Relaxed crystal structures

Mn(BF4)F (Cmc21), relaxed in r2SCAN+U:
{"group": "Cmc2_1", "cell": {"a": 6.629, "b": 12.501, "c": 5.015}, "sites": [["Mn", "4a", 0, 0.1077, 0.25], ["B", "4a", 0, 0.3087, 0.7293], ["F", "4a", 0, 0.0416, 0.6143], ["F", "4a", 0, 0.2305, 0.9296], ["F", "4a", 0, 0.2612, 0.4769], ["F", "8b", 0.1715, 0.3733, 0.7554]]}

Mn(BF4)F (P-1), relaxed in r2SCAN+U:
{"group": "P-1", "cell": {"a": 4.247, "b": 6.47, "c": 6.966, "alpha": 65.92, "beta": 84.6, "gamma": 88.16}, "sites": [["Mn", "2i", 0.2331, 0.4042, 0.211], ["B", "2i", 0.3274, 0.8255, 0.3671], ["F", "2i", 0.111, 0.8066, 0.537], ["F", "2i", 0.2048, 0.7251, 0.2445], ["F", "2i", 0.2665, 0.5112, 0.8868], ["F", "2i", 0.3865, 0.056, 0.2404], ["F", "2i", 0.398, 0.2848, 0.552]]}

CsMnHfF7 (Amm2), relaxed in r2SCAN+U:
{"group": "Amm2", "cell": {"a": 4.147, "b": 6.717, "c": 11.36}, "sites": [["Cs", "2b", 0.5, 0, 0.308], ["Hf", "2a", 0, 0, -0.0062], ["Mn", "2a", 0, 0, 0.616], ["F", "2a", 0, 0, 0.8145], ["F", "4d", 0, 0.2927, 0.9466], ["F", "4d", 0, 0.1782, 0.1433], ["F", "2b", 0.5, 0, -0.003], ["F", "2b", 0.5, 0, 0.6032]]}

Mn2(BF4)F3 (C2), relaxed in r2SCAN+U:
{"group": "C2", "cell": {"a": 9.278, "b": 4.109, "c": 6.829, "beta": 100.73}, "sites": [["Mn", "4c", 0.2007, 0, 0.1617], ["B", "2b", 0, 0.2788, 0.5], ["F", "2a", 0, 0.9892, 0], ["F", "4c", 0.2276, 0.4997, 0.1274], ["F", "4c", 0.1064, 0.0833, 0.4353], ["F", "4c", 0.9294, 0.4753, 0.3433]]}

Mn(BF4)F (I-4), relaxed in r2SCAN+U:
{"group": "I-4", "cell": {"a": 6.505, "c": 3.989}, "sites": [["Mn", "2a", 0, 0, 0], ["B", "2c", 0, 0.5, 0.25], ["F", "2b", 0, 0, 0.5], ["F", "8g", 0.0605, 0.3345, 0.0474]]}

Mn3(BF4)2F4 (C2), relaxed in r2SCAN+U:
{"group": "C2", "cell": {"a": 9.28, "b": 4.046, "c": 12.796, "beta": 117.55}, "sites": [["Mn", "4c", 0.2393, 0, 0.0974], ["Mn", "2b", 0, 0.0243, 0.5], ["B", "4c", 0.1238, 0.2784, 0.3004], ["F", "2a", 0, 0.9883, 0], ["F", "2b", 0, 0.5245, 0.5], ["F", "4c", 0.2613, 0.4997, 0.0764], ["F", "4c", 0.2129, 0.0867, 0.2588], ["F", "4c", 0.0112, 0.4747, 0.2092], ["F", "4c", 0.0408, 0.0716, 0.3426], ["F", "4c", 0.2327, 0.4811, 0.3921]]}

CsMnAlF6 (Imma), relaxed in r2SCAN+U:
{"group": "Imma", "cell": {"a": 7.457, "b": 7.16, "c": 10.236}, "sites": [["Cs", "4e", 0, 0.25, 0.6367], ["Al", "4a", 0, 0, 0], ["Mn", "4c", 0.25, 0.25, 0.25], ["F", "4e", 0, 0.25, 0.9664], ["F", "4e", 0, 0.25, 0.3396], ["F", "16j", 0.1705, 0.0289, 0.1222]]}

Mn2(BF4)F3 (C2), relaxed in HSE06:
{"group": "C2", "cell": {"a": 9.4, "b": 4.112, "c": 6.993, "beta": 101.03}, "sites": [["Mn", "4c", 0.1976, 0, 0.1572], ["B", "2b", 0, 0.2755, 0.5], ["F", "2a", 0, 0.9868, 0], ["F", "4c", 0.226, 0.4991, 0.1211], ["F", "4c", 0.0969, 0.0813, 0.4211], ["F", "4c", 0.9195, 0.4707, 0.3545]]}
